Relaxed point defects in InSnClS2 (Pnma)

Each is one defect in a periodic cell, named by the atoms that it adds and removes. Nearby atoms may have rearranged, and its site needn't be the most stable one. Unless it was free, the lattice is the bulk crystal's, which may come from another functional.

One interstitial In atom (Cl12In13S24Sn12, charge +3), loosely relaxed in r2SCAN+rVV10:
61
Lattice="9.128 3.8989 0 0 11.6966 0 0 -3.8989 14.1312" pbc="T T T"
S 3.038 10.723 -0.001
S 5.889 4.884 0.247
S 6.096 8.921 0.181
S 6.101 12.486 0.19
In 1.581 1.012 0.604
In 1.823 4.813 0.555
In 1.615 8.742 0.624
Cl 8.974 6.874 1.408
Cl 8.947 10.687 1.424
Cl 8.903 14.582 1.429
Sn 4.326 2.896 2.293
Sn 4.338 6.813 2.279
Sn 3.721 10.713 2.448
In 6.469 10.746 2.488
S 2.673 4.857 2.908
S 2.389 1.014 3.015
S 2.415 8.708 3.03
S 7.329 4.892 4.086
S 7.27 8.873 4.058
S 7.29 12.59 4.069
Sn 9.045 3.017 4.826
Sn 9.048 6.77 4.813
Sn 0.046 6.818 5.026
Cl 4.469 2.901 5.595
Cl 4.479 6.862 5.634
Cl 4.418 10.708 5.599
In 6.312 0.975 6.41
In 6.377 4.894 6.397
In 6.302 8.796 6.401
S 1.452 0.984 6.853
S 1.521 4.921 6.929
S 1.494 8.751 6.959
S 7.72 2.902 7.15
S 7.735 6.881 7.142
S 7.678 10.729 7.22
In 2.884 2.927 7.655
In 2.845 10.741 7.71
In 2.941 6.837 7.764
Cl 4.784 4.865 8.449
Cl 4.726 0.973 8.453
Cl 4.743 8.838 8.488
Sn 0.282 0.998 9.359
Sn 0.333 4.906 9.382
Sn 0.304 8.766 9.419
S 1.984 -0.947 10.029
S 2.019 2.923 9.98
S 2.05 6.843 10.079
S 6.469 6.812 10.968
S 6.462 2.944 11.253
S 6.448 10.691 11.267
Sn 4.733 0.978 11.838
Sn 4.767 4.903 11.771
Sn 4.763 8.717 11.764
Cl 0.031 -2.927 12.733
Cl 0.197 0.998 12.667
Cl 0.151 4.849 12.66
In 7.515 6.8 13.17
In 7.292 2.921 13.583
In 7.246 10.717 13.603
S 3.143 -1.078 13.986
S 3.094 2.968 14.014

One interstitial In atom (Cl12In13S24Sn12, charge +1), loosely relaxed in r2SCAN+rVV10:
61
Lattice="9.128 3.8989 0 0 11.6966 0 0 -3.8989 14.1312" pbc="T T T"
S 5.866 8.832 0.028
S 5.935 12.562 0.051
S 5.848 4.866 0.189
In 1.68 0.902 0.368
In 1.653 8.78 0.419
In 1.579 4.857 0.551
Cl 8.801 6.992 1.304
Cl 8.826 10.608 1.267
Cl 8.849 14.555 1.285
In 4.834 10.706 1.932
Sn 4.124 2.855 2.215
Sn 4.154 6.845 2.214
S 2.062 1.228 2.76
S 2.133 8.511 2.809
S 2.558 4.857 2.881
S 7.204 4.945 3.994
S 7.254 12.613 4.102
S 7.394 8.791 4.197
Sn 2.472 10.741 4.152
Sn 8.658 2.958 4.565
Sn 0.022 6.829 4.738
Sn 9.092 6.819 4.734
Cl 4.583 2.906 5.595
Cl 4.58 6.849 5.613
Cl 4.927 10.688 5.883
In 6.365 4.947 6.353
In 6.59 12.667 6.534
In 6.727 8.807 6.594
S 1.607 4.874 6.845
S 1.755 0.896 6.87
S 1.73 8.9 6.885
S 7.888 3.028 7.055
S 7.905 6.731 7.234
S 8.062 10.798 7.31
In 2.993 2.934 7.622
In 2.968 6.843 7.614
In 3.178 10.742 7.86
Cl 4.85 4.868 8.422
Cl 4.976 1.071 8.533
Cl 4.959 8.733 8.519
Sn 0.474 0.964 9.321
Sn 0.42 4.888 9.324
Sn 0.473 8.831 9.334
S 2.123 2.937 9.962
S 2.107 6.846 9.958
S 2.192 -0.953 10.114
S 6.447 6.791 11.012
S 6.428 2.908 11.174
S 6.421 10.724 11.165
Sn 4.706 4.873 11.685
Sn 4.729 8.725 11.705
Sn 4.669 0.973 11.808
Cl 0.089 0.982 12.538
Cl 9.115 0.998 12.627
Cl 0.054 4.841 12.561
In 7.386 6.769 13.278
In 7.211 2.911 13.5
In 7.201 10.727 13.491
S 3.031 6.783 13.792
S 3.023 -0.973 13.893
S 3.022 2.885 13.905

One interstitial In atom (Cl12In13S24Sn12, charge +2, atomic moments summing to 0.7 μB), loosely relaxed in r2SCAN+rVV10:
61
Lattice="9.128 3.8989 0 0 11.6966 0 0 -3.8989 14.1312" pbc="T T T"
S 6.022 8.887 0.105
S 6.048 12.52 0.122
S 5.864 4.871 0.214
In 1.785 4.844 0.533
In 1.509 1.024 0.602
In 1.627 8.741 0.563
Cl 9.006 10.651 1.336
Cl 8.897 6.897 1.374
Cl 8.853 14.573 1.399
Sn 4.244 2.862 2.308
Sn 4.3 6.843 2.28
Sn 3.653 10.746 2.483
In 6.466 10.736 2.498
S 2.647 4.872 2.892
S 2.241 1.078 3.02
S 2.333 8.661 2.986
S 7.325 4.886 4.115
S 7.348 8.827 4.143
S 7.372 12.624 4.147
Sn 9.054 3.004 4.838
Sn 9.062 6.775 4.822
Sn 0.065 6.817 5.022
Cl 4.512 2.884 5.627
Cl 4.49 10.714 5.648
Cl 4.512 6.865 5.653
In 6.414 4.896 6.429
In 6.385 0.986 6.464
In 6.386 8.773 6.466
S 1.514 0.982 6.896
S 1.55 4.903 6.933
S 1.526 8.769 6.957
S 7.768 2.929 7.212
S 7.785 6.843 7.22
S 7.739 10.729 7.271
In 2.918 2.929 7.683
In 2.943 6.837 7.748
In 2.899 10.737 7.723
Cl 4.773 0.984 8.487
Cl 4.8 4.87 8.457
Cl 4.78 8.816 8.501
Sn 0.322 0.995 9.381
Sn 0.35 4.892 9.384
Sn 0.327 8.784 9.411
S 2.031 -0.956 10.04
S 2.053 2.928 10.008
S 2.049 6.844 10.062
S 6.46 6.811 10.967
S 6.418 2.927 11.196
S 6.434 10.708 11.213
Sn 4.704 0.967 11.811
Sn 4.74 4.901 11.759
Sn 4.755 8.721 11.767
Cl 0.17 0.978 12.623
Cl 0.133 4.854 12.623
Cl 0.004 -2.917 12.694
In 7.473 6.793 13.189
In 7.236 2.913 13.528
In 7.224 10.718 13.552
S 3.091 -1.072 13.991
S 3.119 2.962 13.979
S 2.983 6.863 14.106

Cl in place of one S atom (Cl13In12S23Sn12, charge +1), relaxed in r2SCAN+rVV10:
60
Lattice="9.128 3.8989 0 0 11.6966 0 0 -3.8989 14.1312" pbc="T T T"
S 6.053 12.679 0.128
S 5.968 4.805 0.193
S 5.984 8.83 0.212
In 1.693 0.958 0.561
In 1.776 4.893 0.623
In 1.797 8.756 0.626
Cl 8.98 6.732 1.444
Cl 9.023 10.734 1.42
Cl 9.03 14.691 1.414
Sn 4.502 3.06 2.201
Sn 4.517 10.573 2.216
Sn 4.392 6.813 2.323
S 2.699 4.85 2.93
S 2.716 8.785 2.937
Cl 2.575 0.969 2.968
S 7.086 4.854 4.09
S 7.088 8.787 4.083
S 7.153 12.664 4.1
Sn 8.789 6.818 4.736
Sn 8.83 2.921 4.772
Sn 8.843 10.71 4.753
Cl 4.386 2.897 5.642
Cl 4.377 6.808 5.642
Cl 4.389 10.74 5.639
In 6.289 0.977 6.438
In 6.271 4.868 6.44
In 6.273 8.778 6.438
S 1.418 0.987 6.931
S 1.419 4.864 6.918
S 1.419 8.779 6.912
S 7.669 2.93 7.205
S 7.659 6.823 7.183
S 7.674 10.717 7.191
In 2.814 2.927 7.695
In 2.789 6.82 7.677
In 2.803 10.731 7.681
Cl 4.718 0.989 8.499
Cl 4.714 4.878 8.497
Cl 4.699 8.781 8.478
Sn 0.257 0.983 9.384
Sn 0.26 4.877 9.371
Sn 0.238 8.79 9.363
S 1.966 -0.972 10.018
S 1.974 2.926 10.034
S 1.954 6.844 10.014
S 6.557 6.814 11.173
S 6.537 10.731 11.152
S 6.498 2.925 11.257
Sn 4.795 0.953 11.799
Sn 4.807 4.898 11.809
Sn 4.842 8.771 11.782
Cl 0.11 -2.898 12.675
Cl 0.191 4.896 12.727
Cl 0.131 0.934 12.771
In 7.429 6.829 13.488
In 7.423 10.72 13.462
In 7.323 2.918 13.595
S 3.116 -1.014 14.021
S 3.175 2.917 13.979
S 3.148 6.853 14.017

Cl in place of one Sn atom (Cl13In12S24Sn11, charge -1), relaxed in r2SCAN+rVV10:
60
Lattice="9.128 3.8989 0 0 11.6966 0 0 -3.8989 14.1312" pbc="T T T"
S 5.884 12.773 0.145
S 5.894 4.926 0.156
S 5.85 8.83 0.218
In 1.621 1.043 0.607
In 1.655 8.844 0.616
In 1.602 4.946 0.661
Cl 8.853 6.834 1.424
Cl 8.871 14.683 1.403
Cl 8.856 10.854 1.457
Sn 4.207 2.986 2.34
Sn 4.238 6.874 2.323
Sn 4.233 10.794 2.292
S 2.502 1.031 2.93
S 2.542 8.829 2.938
S 2.486 4.938 2.973
S 7.261 4.847 4.127
S 7.243 8.729 4.099
S 7.149 12.623 4.081
Sn 8.908 2.859 4.741
Sn 8.899 10.697 4.746
Sn 8.979 6.797 4.772
Cl 4.511 6.825 5.605
Cl 4.538 10.552 5.56
Cl 4.512 2.988 5.734
In 6.36 0.946 6.423
In 6.42 8.698 6.449
S 1.625 0.887 6.513
In 6.468 4.836 6.485
S 1.529 4.826 6.946
S 1.539 8.628 6.885
S 7.787 2.842 7.2
S 7.843 6.789 7.218
S 7.757 10.693 7.213
In 2.807 10.7 7.492
In 2.717 2.717 7.674
In 2.991 6.711 7.711
Cl 4.763 0.81 8.423
Cl 4.931 5.085 8.502
Cl 4.774 8.782 8.476
Sn 0.272 8.578 9.242
Sn 0.522 4.682 9.481
Cl 0.556 0.163 9.855
S 2.096 -1.161 9.967
S 2.479 3.12 10.042
S 2.043 6.826 10.028
S 6.345 2.995 11.194
S 6.45 6.893 11.211
S 6.478 10.789 11.156
Sn 4.686 1.021 11.816
Sn 4.619 4.935 11.767
Sn 4.776 8.838 11.781
Cl 0.045 -2.826 12.682
Cl 0.064 4.952 12.724
Cl 9.104 4.993 12.833
In 7.219 3.013 13.521
In 7.294 10.803 13.486
In 7.213 6.869 13.567
S 3.004 -0.891 14.019
S 3.021 2.971 14.002
S 3.021 6.904 13.976

Cl in place of one In atom (Cl13In11S24Sn12, charge -2), loosely relaxed in r2SCAN+rVV10:
60
Lattice="9.128 3.8989 0 0 11.6966 0 0 -3.8989 14.1312" pbc="T T T"
S 6.161 12.674 0.044
S 6.241 4.932 0.09
In 1.892 4.75 0.566
In 1.867 8.887 0.56
Cl 8.987 7.182 1.309
Cl 9.067 10.719 1.34
Cl 8.942 14.271 1.362
Sn 4.675 3.045 1.943
Sn 4.656 10.564 1.934
Sn 4.42 6.822 2.19
Cl 1.493 0.989 2.88
S 2.837 4.807 2.872
S 2.814 8.822 2.866
S 3.515 0.946 3.139
S 7.082 4.874 4.114
S 6.955 8.767 4.094
S 6.902 12.662 4.141
Sn 8.727 6.877 4.734
Sn 8.644 10.719 4.704
Sn 8.712 2.859 4.757
Cl 4.266 6.815 5.639
Cl 4.292 3.009 5.686
Cl 4.251 10.625 5.709
In 6.163 4.881 6.441
In 6.109 8.774 6.446
In 6.149 0.966 6.508
S 1.28 0.973 6.823
S 1.28 4.912 6.885
S 1.25 8.737 6.919
S 7.544 2.927 7.222
S 7.54 6.84 7.194
S 7.543 10.703 7.2
In 2.627 2.935 7.611
In 2.585 -1.001 7.652
In 2.671 6.839 7.701
Cl 4.547 0.981 8.467
Cl 4.582 4.937 8.479
Cl 4.566 8.738 8.505
Sn 0.084 0.994 9.367
Sn 0.102 4.887 9.385
Sn 0.096 8.759 9.554
S 1.837 2.933 9.945
S 1.82 -0.946 10.002
S 1.845 6.801 10.038
S 6.637 2.92 11.043
S 6.535 6.826 11.12
S 6.522 10.702 11.139
Sn 4.868 0.944 11.929
Sn 4.869 4.868 11.851
Sn 4.759 8.754 11.932
Cl 0.319 1.061 12.535
Cl 0.276 -2.968 12.638
Cl 0.269 4.825 12.568
In 7.69 2.876 13.277
In 7.528 6.797 13.4
In 7.609 10.76 13.373
S 3.326 -0.989 13.884
S 3.286 6.833 13.899
S 3.16 2.921 13.951
S 6.194 4.781 14.124

S in place of one Cl atom (Cl11In12S25Sn12, charge -1), relaxed in r2SCAN+rVV10:
60
Lattice="9.128 3.8989 0 0 11.6966 0 0 -3.8989 14.1312" pbc="T T T"
S 6.082 4.945 0.087
S 5.955 8.782 0.148
S 6.092 12.611 0.098
In 1.687 4.868 0.489
In 1.734 8.77 0.646
In 1.72 0.992 0.661
Cl 8.972 14.623 1.439
Cl 8.963 6.675 1.49
Cl 8.974 10.863 1.479
Sn 4.294 2.95 2.276
Sn 4.313 6.795 2.252
Sn 4.359 10.725 2.257
S 2.531 4.87 2.842
S 2.649 0.975 2.97
S 2.663 8.779 2.953
S 7.153 4.853 4.132
S 7.157 8.767 4.103
S 7.144 12.667 4.124
Sn 8.866 6.806 4.739
Sn 8.866 10.717 4.723
Sn 8.866 2.91 4.772
Cl 4.389 6.81 5.648
Cl 4.39 2.919 5.666
Cl 4.4 10.713 5.658
In 6.307 8.763 6.442
In 6.3 0.969 6.455
In 6.315 4.873 6.466
S 1.421 4.873 6.926
S 1.423 8.776 6.932
S 1.394 0.973 6.973
S 7.681 2.914 7.231
S 7.689 6.825 7.221
S 7.687 10.713 7.208
In 2.785 2.913 7.694
In 2.806 6.823 7.688
In 2.792 10.734 7.697
Cl 4.702 0.969 8.485
Cl 4.7 4.889 8.477
Cl 4.707 8.776 8.473
Sn 0.262 4.878 9.403
Sn 0.255 8.782 9.404
Sn 0.269 0.981 9.587
S 1.963 6.832 10.026
S 1.991 -0.989 10.051
S 2 2.944 10.053
S 6.433 2.939 11.119
S 6.465 6.831 11.126
S 6.524 10.727 11.165
Sn 4.816 0.985 11.844
Sn 4.768 4.892 11.842
Sn 4.82 8.771 11.853
Cl 0.189 -2.956 12.684
S 0.069 0.97 12.728
Cl 0.195 4.925 12.68
In 7.481 3.044 13.406
In 7.49 6.715 13.413
In 7.389 10.728 13.495
S 3.155 -1.004 13.988
S 3.137 2.945 13.973
S 3.103 6.84 14.002

S in place of one In atom (Cl12In11S25Sn12, charge +1), loosely relaxed in r2SCAN+rVV10:
60
Lattice="9.128 3.8989 0 0 11.6966 0 0 -3.8989 14.1312" pbc="T T T"
S 6.249 12.7 0.065
S 6.141 4.789 0.213
S 6.138 8.845 0.168
In 1.865 4.8 0.7
In 1.874 8.837 0.715
S 2.32 0.976 0.922
Cl 0.028 6.816 1.452
Cl 9.067 7.033 1.495
Cl 9.12 14.396 1.467
Sn 4.58 6.81 2.2
Sn 4.879 3.101 2.275
Sn 4.874 10.536 2.269
S 2.971 0.974 2.813
S 2.971 4.818 2.913
S 2.986 8.811 2.922
S 6.919 4.835 4.058
S 6.919 8.804 4.079
S 6.968 12.661 4.115
Sn 8.621 6.814 4.74
Sn 8.669 2.908 4.768
Sn 8.671 10.722 4.8
Cl 4.207 2.871 5.613
Cl 4.202 6.801 5.634
Cl 4.205 10.774 5.621
In 6.049 4.864 6.426
In 6.06 8.774 6.435
In 6.085 0.975 6.471
S 1.218 0.99 6.876
S 1.227 4.856 6.875
S 1.204 8.782 6.872
S 7.471 2.941 7.181
S 7.458 6.814 7.154
S 7.472 10.708 7.199
In 2.572 6.83 7.649
In 2.581 -0.97 7.653
In 2.614 2.919 7.684
Cl 4.517 1.004 8.506
Cl 4.505 4.867 8.481
Cl 4.507 8.791 8.457
Sn 0.051 4.873 9.35
Sn 0.066 0.97 9.364
Sn 0.062 8.797 9.424
S 1.808 -0.964 9.994
S 1.767 2.924 10.005
S 1.762 6.827 9.984
S 6.668 10.769 11.148
S 6.706 6.768 11.156
S 6.461 2.935 11.295
Sn 5.049 8.772 11.764
Sn 4.908 0.906 11.932
Sn 4.902 4.95 11.905
Cl 0.158 -2.855 12.707
Cl 0.298 0.928 12.729
Cl 0.396 4.897 12.69
In 7.713 10.751 13.44
In 7.638 6.848 13.47
In 7.592 2.884 13.561
S 3.259 -1.24 14.039
S 3.203 2.918 13.974
S 3.268 7.086 14.048

Sn in place of one Cl atom (Cl11In12S24Sn13, charge +1), loosely relaxed in r2SCAN+rVV10:
60
Lattice="9.128 3.8989 0 0 11.6966 0 0 -3.8989 14.1312" pbc="T T T"
S 6.096 5.048 0.088
In 1.061 4.722 0.29
S 5.752 8.577 0.324
S 5.707 13.065 0.304
In 1.564 8.769 0.519
In 1.722 0.894 0.69
Cl 8.627 10.881 1.365
Cl 8.933 14.511 1.418
Cl 8.897 6.116 1.817
Sn 3.84 6.566 2.192
Sn 4.032 3.093 2.29
Sn 4.2 10.566 2.428
S 1.97 4.767 2.703
S 2.419 8.704 2.895
S 2.678 0.913 3.001
S 7.346 8.7 4.13
S 7.244 12.648 4.142
S 7.225 4.821 4.214
Sn 8.974 2.894 4.721
Sn 9.034 6.743 4.732
Sn 9.028 10.688 4.707
Cl 4.605 2.913 5.626
Cl 4.615 10.608 5.631
Cl 4.581 6.804 5.684
In 6.49 4.845 6.54
In 6.516 8.716 6.469
In 6.53 12.64 6.49
S 1.773 0.909 6.757
S 1.617 4.874 6.872
S 1.609 8.761 6.936
S 7.89 10.677 7.23
S 7.911 2.9 7.279
S 7.874 6.778 7.328
In 3.053 2.956 7.601
In 2.999 6.815 7.676
In 3.102 10.624 7.689
Cl 4.899 0.967 8.46
Cl 4.891 4.832 8.546
Cl 4.91 8.769 8.533
Sn 0.569 0.947 8.98
Sn 0.442 4.889 9.308
Sn 0.445 8.72 9.373
S 2.124 2.874 9.903
S 2.112 -0.929 9.998
S 2.184 6.783 10.023
S 6.246 10.838 11.221
S 6.952 3.285 11.286
Sn 8.469 5.403 11.569
S 6.363 6.894 11.567
Sn 4.982 1.302 11.889
Sn 4.733 4.779 11.936
Sn 4.373 9.143 12.042
Cl 9.104 8.953 12.623
Cl 0.214 -3.006 12.694
In 7.4 10.825 13.448
In 7.71 3.122 13.798
S 2.929 -0.949 13.912
S 2.696 2.781 13.882
S 3.115 6.762 13.993
In 6.577 6.955 14.103

Sn in place of one Cl atom (Cl11In12S24Sn13, charge +3), relaxed in r2SCAN+rVV10:
60
Lattice="9.128 3.8989 0 0 11.6966 0 0 -3.8989 14.1312" pbc="T T T"
S 5.97 4.752 0.234
S 5.986 8.803 0.187
S 5.964 12.732 0.196
In 1.899 0.931 0.534
In 1.803 8.784 0.609
In 1.904 4.892 0.816
Cl 9.019 10.522 1.332
Cl 9.068 6.964 1.358
Cl 9.033 14.561 1.44
Sn 4.369 2.88 2.377
Sn 4.322 6.869 2.397
Sn 4.294 10.699 2.392
S 2.569 0.987 2.908
S 2.555 8.752 2.973
S 2.718 4.859 3.114
S 7.14 4.894 4.001
S 7.125 12.661 4.116
S 7.133 8.753 4.188
Sn 8.846 2.916 4.668
Sn 8.87 6.82 4.658
Sn 8.861 10.734 4.779
Cl 4.367 2.893 5.607
Cl 4.406 6.862 5.7
Cl 4.349 10.734 5.712
In 6.169 4.832 6.27
In 6.289 0.998 6.454
In 6.202 8.903 6.473
S 1.501 1.006 6.8
S 1.395 4.881 6.932
S 1.409 8.824 7.014
S 7.65 3.003 7.172
S 7.634 6.767 7.167
S 7.685 10.764 7.247
In 2.851 2.998 7.722
In 2.763 6.831 7.707
In 2.767 -0.934 7.807
Cl 4.659 1.029 8.509
Cl 4.712 4.825 8.466
Cl 4.7 8.822 8.547
Sn 8.996 5.232 8.684
Sn 0.163 4.999 9.38
Sn 0.228 8.68 9.454
S 1.687 2.877 9.938
S 1.98 6.784 10.062
S 2.026 -1.133 10.228
S 6.677 6.798 11.221
S 6.548 10.713 11.214
Sn 0.369 0.414 11.388
S 7.002 2.985 11.356
Sn 5.011 4.826 11.786
Sn 4.853 8.742 11.823
Sn 4.948 0.954 11.871
Cl 0.165 4.848 12.745
Cl 0.203 -3.007 12.782
In 7.482 10.682 13.539
In 7.303 6.915 13.623
In 7.23 2.845 13.829
S 3.128 -0.904 13.902
S 3.138 2.902 13.978
S 3.252 6.768 13.96

Sn in place of one Cl atom (Cl11In12S24Sn13, charge -1), loosely relaxed in r2SCAN+rVV10:
60
Lattice="9.128 3.8989 0 0 11.6966 0 0 -3.8989 14.1312" pbc="T T T"
S 5.87 5.002 0.127
S 5.842 12.874 0.22
S 5.783 8.849 0.292
In 1.433 5.109 0.424
In 1.593 8.922 0.655
In 1.464 1.033 0.817
Cl 8.808 11.047 1.548
Cl 8.795 14.655 1.488
Cl 8.817 6.57 1.597
Sn 4.202 6.89 2.24
Sn 4.15 3.037 2.254
Sn 4.232 10.79 2.345
S 2.386 4.936 2.738
S 2.532 8.844 2.979
S 2.588 1.059 3.062
S 7.281 4.809 4.131
S 7.343 8.704 4.098
S 7.237 12.598 4.141
Sn 9.052 6.727 4.635
Sn 8.983 2.85 4.735
Sn 9.026 10.659 4.748
Cl 4.58 2.952 5.607
Cl 4.572 6.764 5.597
Cl 4.633 10.521 5.611
In 6.518 8.654 6.442
In 6.495 4.819 6.47
In 6.508 12.597 6.479
S 1.724 0.842 6.67
S 1.58 4.836 6.868
S 1.607 8.677 6.893
S 7.859 2.856 7.234
S 7.905 6.736 7.224
S 7.868 10.632 7.236
In 2.927 2.83 7.538
In 3.042 10.625 7.582
In 3.026 6.742 7.667
Cl 4.863 0.91 8.391
Cl 4.859 4.895 8.451
Cl 4.918 8.622 8.482
Sn 0.505 0.839 9.277
Sn 0.382 4.785 9.311
Sn 0.456 8.719 9.333
S 2.279 -1.104 9.943
S 2.137 2.846 9.9
S 2.073 6.739 9.975
S 5.897 2.952 11.085
S 6.042 10.821 11.223
S 7.336 6.287 11.5
Sn 4.854 5.14 11.869
Sn 4.357 1.133 11.969
Sn 4.302 9.087 12.105
Sn 0.074 0.645 12.167
Cl 0.085 -3.154 12.662
Cl 0.022 5.069 12.741
In 7.224 3.016 13.352
In 7.251 10.872 13.395
In 7.109 6.962 13.832
S 2.925 -1.044 13.911
S 3.049 3.147 13.963
S 2.959 6.986 14.116

Sn in place of one Cl atom (Cl11In12S24Sn13, charge -3), relaxed in r2SCAN+rVV10:
60
Lattice="9.128 3.8989 0 0 11.6966 0 0 -3.8989 14.1312" pbc="T T T"
S 3.233 2.793 0.031
S 6.102 4.887 0.032
S 6.191 12.63 0.019
S 5.775 8.818 0.182
In 1.742 4.814 0.654
In 1.678 0.99 0.848
In 1.746 8.752 0.752
Cl 8.967 14.607 1.503
Cl 8.944 6.492 1.686
Cl 9.024 11.059 1.667
Sn 4.447 6.826 2.216
Sn 4.494 10.718 2.212
Sn 4.332 2.901 2.396
S 2.641 4.877 2.975
S 2.845 8.794 3.008
S 2.736 0.925 3.113
S 7.199 8.767 4.059
S 7.131 12.661 4.147
S 7.194 4.853 4.179
Sn 8.941 6.801 4.648
Sn 8.9 10.732 4.64
Sn 8.885 2.896 4.752
Cl 4.452 6.808 5.61
Cl 4.483 10.645 5.609
Cl 4.47 2.97 5.665
In 6.359 8.765 6.414
In 6.354 0.953 6.49
In 6.394 4.884 6.53
S 1.508 0.967 6.614
S 1.423 4.904 6.89
S 1.421 8.74 6.878
S 7.737 2.896 7.247
S 7.733 6.855 7.22
S 7.72 10.698 7.23
In 2.757 10.761 7.542
In 2.729 2.875 7.562
In 2.867 6.825 7.642
Cl 4.684 0.934 8.413
Cl 4.679 4.909 8.429
Cl 4.695 8.773 8.411
Sn 0.294 4.863 9.381
Sn 0.292 8.794 9.365
Sn 0.283 0.974 9.693
S 2.048 -0.997 9.921
S 2.065 2.931 9.948
S 1.985 6.837 9.965
S 5.991 2.936 11.041
S 6.103 6.803 11.034
S 6.458 10.741 11.077
Sn 4.662 0.897 11.89
Sn 4.458 4.903 11.945
Sn 4.727 8.82 11.889
Sn 0.179 0.913 12.574
Cl 0.286 -3.112 12.701
Cl 0.325 5.077 12.659
In 7.407 6.687 13.248
In 7.305 3.048 13.265
In 7.495 10.734 13.349
S 3.174 2.944 14.052
S 3.071 6.877 14.106

Sn in place of one Cl atom (Cl11In12S24Sn13, charge +2, atomic moments summing to 0.6 μB), loosely relaxed in r2SCAN+rVV10:
60
Lattice="9.128 3.8989 0 0 11.6966 0 0 -3.8989 14.1312" pbc="T T T"
S 6.024 4.697 0.228
S 6.039 12.709 0.224
In 1.853 4.797 0.3
S 6.096 8.773 0.28
In 1.946 0.864 0.548
In 1.866 8.726 0.595
Cl 9.089 10.667 1.372
Cl 9.095 14.518 1.45
Cl 9.117 6.697 1.459
Sn 4.328 2.895 2.331
Sn 4.276 6.718 2.319
Sn 4.383 10.647 2.384
S 2.533 4.8 2.736
S 2.636 0.917 2.908
S 2.638 8.709 2.945
S 7.101 4.92 4.01
S 7.087 8.794 4.143
S 7.067 12.694 4.083
Sn 8.783 2.947 4.688
Sn 8.813 6.857 4.657
Sn 8.795 10.767 4.754
Cl 4.273 2.962 5.608
Cl 4.309 6.873 5.69
Cl 4.292 10.764 5.72
In 6.09 4.878 6.272
In 6.201 1.012 6.41
In 6.156 8.922 6.447
S 1.442 1.035 6.812
S 1.336 4.934 6.962
S 7.554 3.012 7.149
S 7.546 6.825 7.134
S 1.374 8.892 7.063
S 7.62 10.803 7.224
In 2.755 3.023 7.734
In 2.718 6.883 7.74
In 2.721 -0.861 7.869
Cl 4.613 1.058 8.51
Cl 4.648 4.853 8.487
Cl 4.66 8.852 8.547
Sn 8.864 5.21 8.727
Sn 0.103 5.03 9.401
Sn 0.199 8.766 9.508
S 1.631 2.895 9.975
S 1.924 6.825 10.085
S 1.991 -1.056 10.297
S 6.608 10.684 11.217
S 6.814 6.76 11.297
Sn 0.438 0.611 11.545
S 7.098 2.983 11.457
Sn 5.071 0.967 11.871
Sn 5.109 4.808 11.88
Sn 4.909 8.727 11.888
Cl 0.248 4.874 12.72
Cl 0.27 -3.074 12.778
In 7.561 10.645 13.541
In 7.386 6.893 13.701
S 3.321 -1.088 13.868
In 7.321 2.797 13.927
S 3.28 2.917 13.907
S 3.329 6.717 13.961

Sn in place of one Cl atom (Cl11In12S24Sn13, charge -2, atomic moments summing to 0.6 μB), loosely relaxed in r2SCAN+rVV10:
60
Lattice="9.128 3.8989 0 0 11.6966 0 0 -3.8989 14.1312" pbc="T T T"
S 3.187 2.826 0.021
S 6.099 4.885 0.037
S 6.145 12.652 0.037
S 5.943 8.789 0.072
In 1.674 4.846 0.691
In 1.754 8.76 0.746
In 1.701 0.968 0.826
Cl 8.983 14.609 1.493
Cl 8.999 11.047 1.618
Cl 8.955 6.49 1.658
Sn 4.41 6.797 2.267
Sn 4.477 10.719 2.251
Sn 4.342 2.928 2.37
S 2.621 4.881 2.993
S 2.815 8.788 3.016
S 2.76 0.927 3.093
S 7.212 8.766 4.068
S 7.134 12.667 4.142
S 7.182 4.841 4.16
Sn 8.905 10.738 4.649
Sn 8.928 6.79 4.651
Sn 8.887 2.895 4.75
Cl 4.455 6.817 5.625
Cl 4.48 10.658 5.615
Cl 4.461 2.939 5.659
In 6.361 8.764 6.416
In 6.347 0.951 6.483
In 6.383 4.883 6.504
S 1.461 0.959 6.793
S 1.435 4.898 6.899
S 1.439 8.755 6.913
S 7.726 2.898 7.242
S 7.737 6.844 7.217
S 7.728 10.7 7.215
In 2.776 2.901 7.59
In 2.813 10.737 7.604
In 2.869 6.824 7.662
Cl 4.687 0.927 8.435
Cl 4.701 4.903 8.441
Cl 4.707 8.784 8.433
Sn 0.279 4.887 9.375
Sn 0.26 8.763 9.373
Sn 0.239 0.983 9.52
S 1.978 -0.977 9.954
S 2.013 2.914 9.952
S 1.99 6.837 9.983
S 6.049 2.904 11.016
S 6.151 6.841 11.023
S 6.421 10.732 11.102
Sn 4.65 0.905 11.901
Sn 4.551 4.897 11.903
Sn 4.688 8.825 11.89
Sn 0.127 0.945 12.572
Cl 0.283 -3.135 12.689
Cl 0.294 5.068 12.657
In 7.375 2.941 13.211
In 7.416 6.799 13.229
In 7.48 10.731 13.363
S 3.185 2.956 14.061
S 3.109 6.855 14.092
